Relaxed structures from a DFT study of atomic F adsorbed on TiN(111), with a full layer of O in the places of the next N, and H on one O in three

They can include metastable forms and reference structures, such as a clean host or a free molecule. Learned potentials proposed many of the starting structures, and made any amorphous part.

A slab (FH4N36O24Ti48), relaxed in r2SCAN+rVV10 with the first 48 atoms held:
113
Lattice="10.3475 0 0 -5.1737 8.9612 0 0 0 27" pbc="T T F"
O 1.725 0 5
O 6.898 0 5
O -0.862 1.494 5
O 4.311 1.494 5
O 1.725 2.987 5
O 6.898 2.987 5
O -0.862 4.481 5
O 4.311 4.481 5
O -3.449 5.974 5
O 1.725 5.974 5
O -0.862 7.468 5
O 4.311 7.468 5
Ti 3.449 0 5.95
Ti 8.623 0 5.95
Ti 0.862 1.494 5.95
Ti 6.036 1.494 5.95
Ti -1.725 2.987 5.95
Ti 3.449 2.987 5.95
Ti 0.862 4.481 5.95
Ti 6.036 4.481 5.95
Ti -1.725 5.974 5.95
Ti 3.449 5.974 5.95
Ti -4.311 7.468 5.95
Ti 0.862 7.468 5.95
N 0 0 7.17
N 5.174 0 7.17
N 2.587 1.494 7.17
N 7.761 1.494 7.17
N 0 2.987 7.17
N 5.174 2.987 7.17
N -2.587 4.481 7.17
N 2.587 4.481 7.17
N 0 5.974 7.17
N 5.174 5.974 7.17
N -2.587 7.468 7.17
N 2.587 7.468 7.17
Ti 1.725 0 8.389
Ti 6.898 0 8.389
Ti -0.862 1.494 8.389
Ti 4.311 1.494 8.389
Ti 1.725 2.987 8.389
Ti 6.898 2.987 8.389
Ti -0.862 4.481 8.389
Ti 4.311 4.481 8.389
Ti -3.449 5.974 8.389
Ti 1.725 5.974 8.389
Ti -0.862 7.468 8.389
Ti 4.311 7.468 8.389
N 3.449 0.001 9.613
N 0.859 1.498 9.615
N 6.035 1.496 9.614
N -1.726 2.988 9.614
N 3.451 2.987 9.614
N 0.859 4.477 9.613
N 6.035 4.478 9.611
N -1.726 5.98 9.614
N 3.45 5.974 9.615
N -4.306 7.469 9.614
N 0.868 7.467 9.615
N 3.447 8.956 9.613
Ti 0 0 10.842
Ti 2.577 1.493 10.829
Ti 7.764 1.487 10.831
Ti -0.011 2.99 10.845
Ti 5.174 2.988 10.85
Ti -2.585 4.486 10.833
Ti 2.579 4.48 10.832
Ti 0 5.974 10.842
Ti 5.177 5.979 10.833
Ti -2.58 7.479 10.848
Ti 2.594 7.459 10.845
Ti 0.004 8.953 10.829
N 6.897 0.002 12.071
N -0.855 1.505 12.065
N 4.315 1.5 12.062
N 1.727 2.987 12.072
N 6.889 2.986 12.063
N -0.853 4.468 12.066
N 4.316 4.472 12.063
N 1.73 5.986 12.065
N 6.896 5.97 12.071
N -0.878 7.467 12.067
N 4.296 7.47 12.066
N -3.442 8.947 12.067
Ti 0.905 1.429 13.246
Ti 8.55 2.989 13.246
Ti -1.69 5.906 13.247
Ti 3.487 5.912 13.246
Ti 0.785 7.473 13.246
Ti 5.959 7.464 13.248
Ti 3.489 0.069 13.253
Ti 8.662 0.07 13.254
Ti 6.051 1.482 13.313
Ti 3.432 2.994 13.313
Ti 0.903 4.55 13.254
Ti 6.046 4.498 13.316
O 5.175 0 14.255
O 2.585 1.495 14.255
O 7.757 1.487 14.257
O 5.17 2.982 14.271
O 2.583 4.474 14.258
O 7.756 4.479 14.256
O -0.001 5.971 14.256
O 5.175 5.97 14.256
O 5.172 8.959 14.256
O 0 2.985 14.381
O -2.588 7.466 14.381
O 2.584 7.467 14.381
H 0 2.979 15.345
H -2.592 7.459 15.346
H 2.579 7.465 15.345
H 5.197 2.978 15.949
F 5.223 2.981 16.891

A slab (FH4N36O24Ti48), relaxed in rev-vdW-DF2 with the first 48 atoms held:
113
Lattice="10.362 0 0 -5.181 8.9737 0 0 0 27.0378" pbc="T T F"
O 1.727 0 5.007
O 6.908 0 5.007
O -0.863 1.496 5.007
O 4.317 1.496 5.007
O 1.727 2.991 5.007
O 6.908 2.991 5.007
O -0.863 4.487 5.007
O 4.317 4.487 5.007
O -3.454 5.982 5.007
O 1.727 5.982 5.007
O -0.863 7.479 5.007
O 4.317 7.479 5.007
Ti 3.454 0 5.958
Ti 8.635 0 5.958
Ti 0.863 1.496 5.958
Ti 6.045 1.496 5.958
Ti -1.727 2.991 5.958
Ti 3.454 2.991 5.958
Ti 0.863 4.487 5.958
Ti 6.045 4.487 5.958
Ti -1.727 5.982 5.958
Ti 3.454 5.982 5.958
Ti -4.317 7.479 5.958
Ti 0.863 7.479 5.958
N 0 0 7.18
N 5.181 0 7.18
N 2.591 1.496 7.18
N 7.772 1.496 7.18
N 0 2.991 7.18
N 5.181 2.991 7.18
N -2.591 4.487 7.18
N 2.591 4.487 7.18
N 0 5.982 7.18
N 5.181 5.982 7.18
N -2.591 7.479 7.18
N 2.591 7.479 7.18
Ti 1.727 0 8.401
Ti 6.908 0 8.401
Ti -0.863 1.496 8.401
Ti 4.317 1.496 8.401
Ti 1.727 2.991 8.401
Ti 6.908 2.991 8.401
Ti -0.863 4.487 8.401
Ti 4.317 4.487 8.401
Ti -3.454 5.982 8.401
Ti 1.727 5.982 8.401
Ti -0.863 7.479 8.401
Ti 4.317 7.479 8.401
N 0.864 1.49 9.636
N 6.045 1.507 9.632
N -1.712 2.977 9.617
N 3.469 3.006 9.617
N 0.865 4.479 9.632
N 6.044 4.494 9.634
N -1.732 5.987 9.627
N 3.457 5.989 9.635
N -4.312 7.479 9.628
N 0.85 7.479 9.609
N -1.735 8.971 9.626
N 3.456 8.969 9.633
Ti 5.177 0 10.84
Ti 2.612 1.529 10.817
Ti -2.567 4.453 10.818
Ti -0.004 5.984 10.842
Ti 2.542 7.483 10.833
Ti 7.785 1.491 10.861
Ti 0.006 2.973 10.882
Ti 5.187 3.018 10.884
Ti 2.606 4.493 10.859
Ti 5.195 6.029 10.901
Ti -2.626 7.481 10.909
Ti 5.196 8.93 10.896
N 1.749 0.009 12.066
N -0.858 1.499 12.087
N 4.321 1.516 12.078
N 1.719 2.987 12.087
N 6.9 2.997 12.087
N -0.858 4.468 12.079
N 4.324 4.485 12.088
N -3.432 5.972 12.064
N 1.73 5.996 12.076
N -0.874 7.479 12.063
N 4.265 7.479 12.05
N 1.732 8.961 12.078
Ti 8.678 0.026 13.22
Ti 3.472 0.081 13.207
Ti 0.924 1.408 13.219
Ti 6.104 4.578 13.221
Ti -1.708 5.906 13.203
Ti 3.496 5.96 13.216
Ti 6.085 1.421 13.273
Ti 3.359 3 13.297
Ti 8.54 2.99 13.298
Ti 0.901 4.566 13.277
Ti 0.772 7.484 13.262
O 2.598 1.486 14.296
O 7.773 1.485 14.285
O -2.584 4.498 14.296
O 2.591 4.495 14.287
O -0.012 5.991 14.29
O -0.014 8.964 14.289
O 0.001 2.98 14.396
O 5.182 3 14.396
O 5.157 6 14.427
O 2.573 7.476 14.404
O 5.157 8.96 14.428
O -2.442 7.478 14.601
Ti 5.991 7.48 15.024
H -1.804 7.475 15.345
H 0.018 2.973 15.369
H 5.199 2.998 15.369
H 2.502 7.469 15.375
F 5.961 7.48 16.811

A slab (FH4N36O24Ti48), relaxed in vdW-DF2 with the first 48 atoms held:
113
Lattice="10.6041 0 0 -5.3021 9.1834 0 0 0 27.6696" pbc="T T F"
O 1.768 0 5.124
O 7.069 0 5.124
O -0.883 1.531 5.124
O 4.418 1.531 5.124
O 1.768 3.061 5.124
O 7.069 3.061 5.124
O -0.883 4.592 5.124
O 4.418 4.592 5.124
O -3.535 6.122 5.124
O 1.768 6.122 5.124
O -0.883 7.653 5.124
O 4.418 7.653 5.124
Ti 3.534 0 6.098
Ti 8.837 0 6.098
Ti 0.883 1.531 6.098
Ti 6.186 1.531 6.098
Ti -1.768 3.061 6.098
Ti 3.534 3.061 6.098
Ti 0.883 4.592 6.098
Ti 6.186 4.592 6.098
Ti -1.768 6.122 6.098
Ti 3.534 6.122 6.098
Ti -4.418 7.653 6.098
Ti 0.883 7.653 6.098
N 0 0 7.348
N 5.302 0 7.348
N 2.651 1.531 7.348
N 7.953 1.531 7.348
N 0 3.061 7.348
N 5.302 3.061 7.348
N -2.651 4.592 7.348
N 2.651 4.592 7.348
N 0 6.122 7.348
N 5.302 6.122 7.348
N -2.651 7.653 7.348
N 2.651 7.653 7.348
Ti 1.768 0 8.597
Ti 7.069 0 8.597
Ti -0.883 1.531 8.597
Ti 4.418 1.531 8.597
Ti 1.768 3.061 8.597
Ti 7.069 3.061 8.597
Ti -0.883 4.592 8.597
Ti 4.418 4.592 8.597
Ti -3.535 6.122 8.597
Ti 1.768 6.122 8.597
Ti -0.883 7.653 8.597
Ti 4.418 7.653 8.597
N -1.75 3.046 9.84
N 3.552 3.079 9.84
N -1.773 6.126 9.849
N 0.869 7.654 9.829
N -1.776 9.181 9.848
N 0.884 1.526 9.859
N 6.187 1.542 9.858
N 0.885 4.583 9.857
N 6.186 4.597 9.858
N 3.536 6.13 9.857
N -4.411 7.654 9.851
N 3.536 9.177 9.855
Ti 7.973 1.52 11.106
Ti 2.678 1.572 11.056
Ti 0.009 3.036 11.145
Ti 5.31 3.095 11.147
Ti -2.622 4.549 11.059
Ti 2.674 4.603 11.104
Ti -0.011 6.125 11.083
Ti 2.588 7.658 11.088
Ti -0.01 9.182 11.081
Ti 5.32 6.183 11.16
Ti -2.699 7.656 11.182
Ti 5.32 9.125 11.155
N 1.796 0.027 12.332
N -3.506 6.095 12.331
N -0.894 7.654 12.346
N 4.344 7.654 12.317
N -0.879 1.533 12.369
N 4.419 1.549 12.36
N 1.762 3.057 12.372
N 7.064 3.067 12.372
N -0.881 4.575 12.363
N 4.424 4.591 12.37
N 1.767 6.135 12.359
N 1.769 9.171 12.361
Ti 8.901 0.026 13.529
Ti 3.551 0.086 13.513
Ti 0.941 1.42 13.523
Ti 6.242 4.706 13.527
Ti -1.75 6.042 13.51
Ti 3.598 6.1 13.525
Ti 6.231 1.444 13.584
Ti 3.413 3.066 13.628
Ti 8.716 3.065 13.628
Ti 0.925 4.686 13.587
Ti 0.773 7.659 13.582
O 2.658 1.52 14.606
O 7.956 1.519 14.593
O -2.644 4.604 14.607
O 2.653 4.601 14.594
O -0.014 6.132 14.597
O -0.016 9.174 14.597
O -0.003 3.049 14.709
O 5.299 3.072 14.709
O 2.628 7.652 14.717
O 5.287 6.165 14.75
O 5.287 9.144 14.751
O -2.536 7.652 14.942
Ti 6.111 7.654 15.422
H 0.02 3.042 15.679
H 5.321 3.071 15.679
H 2.57 7.646 15.686
H -1.918 7.651 15.699
F 6.063 7.655 17.239

A slab (FH4N36O24Ti48), relaxed in RPBE with the first 48 atoms held:
113
Lattice="10.4686 0 0 -5.2343 9.066 0 0 0 27.3159" pbc="T T F"
O 1.745 0 5.059
O 6.979 0 5.059
O -0.872 1.512 5.059
O 4.361 1.512 5.059
O 1.745 3.022 5.059
O 6.979 3.022 5.059
O -0.872 4.533 5.059
O 4.361 4.533 5.059
O -3.489 6.044 5.059
O 1.745 6.044 5.059
O -0.872 7.555 5.059
O 4.361 7.555 5.059
Ti 3.489 0 6.02
Ti 8.724 0 6.02
Ti 0.872 1.512 6.02
Ti 6.107 1.512 6.02
Ti -1.745 3.022 6.02
Ti 3.489 3.022 6.02
Ti 0.872 4.533 6.02
Ti 6.107 4.533 6.02
Ti -1.745 6.044 6.02
Ti 3.489 6.044 6.02
Ti -4.361 7.555 6.02
Ti 0.872 7.555 6.02
N 0 0 7.254
N 5.234 0 7.254
N 2.617 1.512 7.254
N 7.852 1.512 7.254
N 0 3.022 7.254
N 5.234 3.022 7.254
N -2.617 4.533 7.254
N 2.617 4.533 7.254
N 0 6.044 7.254
N 5.234 6.044 7.254
N -2.617 7.555 7.254
N 2.617 7.555 7.254
Ti 1.745 0 8.487
Ti 6.979 0 8.487
Ti -0.872 1.512 8.487
Ti 4.361 1.512 8.487
Ti 1.745 3.022 8.487
Ti 6.979 3.022 8.487
Ti -0.872 4.533 8.487
Ti 4.361 4.533 8.487
Ti -3.489 6.044 8.487
Ti 1.745 6.044 8.487
Ti -0.872 7.555 8.487
Ti 4.361 7.555 8.487
N 0.873 1.506 9.735
N 6.107 1.522 9.731
N -1.728 3.007 9.715
N 3.505 3.038 9.715
N 0.874 4.525 9.731
N 6.106 4.539 9.733
N -1.749 6.048 9.726
N 3.491 6.051 9.734
N -4.355 7.556 9.729
N 0.858 7.556 9.707
N -1.752 9.064 9.725
N 3.491 9.061 9.732
Ti 2.639 1.547 10.923
Ti -2.592 4.496 10.924
Ti 2.565 7.56 10.949
Ti -0.004 9.064 10.948
Ti 7.866 1.507 10.972
Ti 0.006 3.001 11.001
Ti 5.24 3.052 11.003
Ti 2.635 4.538 10.97
Ti -0.005 6.047 10.951
Ti 5.248 6.096 11.015
Ti -2.654 7.558 11.03
Ti 5.249 9.018 11.01
N 1.769 0.017 12.188
N -0.866 1.511 12.216
N 4.365 1.531 12.204
N 1.737 3.018 12.214
N 6.971 3.028 12.214
N -0.867 4.516 12.206
N 4.37 4.535 12.217
N -3.465 6.028 12.185
N 1.748 6.059 12.204
N -0.887 7.556 12.193
N 4.306 7.557 12.172
N 1.75 9.053 12.206
Ti 3.511 0.094 13.337
Ti 0.942 1.419 13.346
Ti 6.175 4.629 13.349
Ti -1.723 5.956 13.334
Ti 3.537 6.021 13.346
Ti 8.773 0.028 13.35
Ti 6.154 1.428 13.407
Ti 3.38 3.035 13.437
Ti 8.616 3.019 13.437
Ti 0.915 4.624 13.411
Ti 0.761 7.562 13.4
O 2.626 1.504 14.439
O 7.852 1.503 14.43
O -2.61 4.543 14.439
O 2.617 4.54 14.431
O -0.012 6.052 14.434
O -0.013 9.058 14.433
O -0.002 3.013 14.545
O 5.233 3.03 14.545
O 5.216 6.076 14.59
O 2.594 7.554 14.552
O 5.215 9.038 14.591
O -2.51 7.555 14.784
Ti 6.02 7.557 15.239
H 0.016 3.008 15.514
H 5.25 3.026 15.514
H 2.523 7.546 15.519
H -1.882 7.553 15.53
F 5.947 7.557 17.04
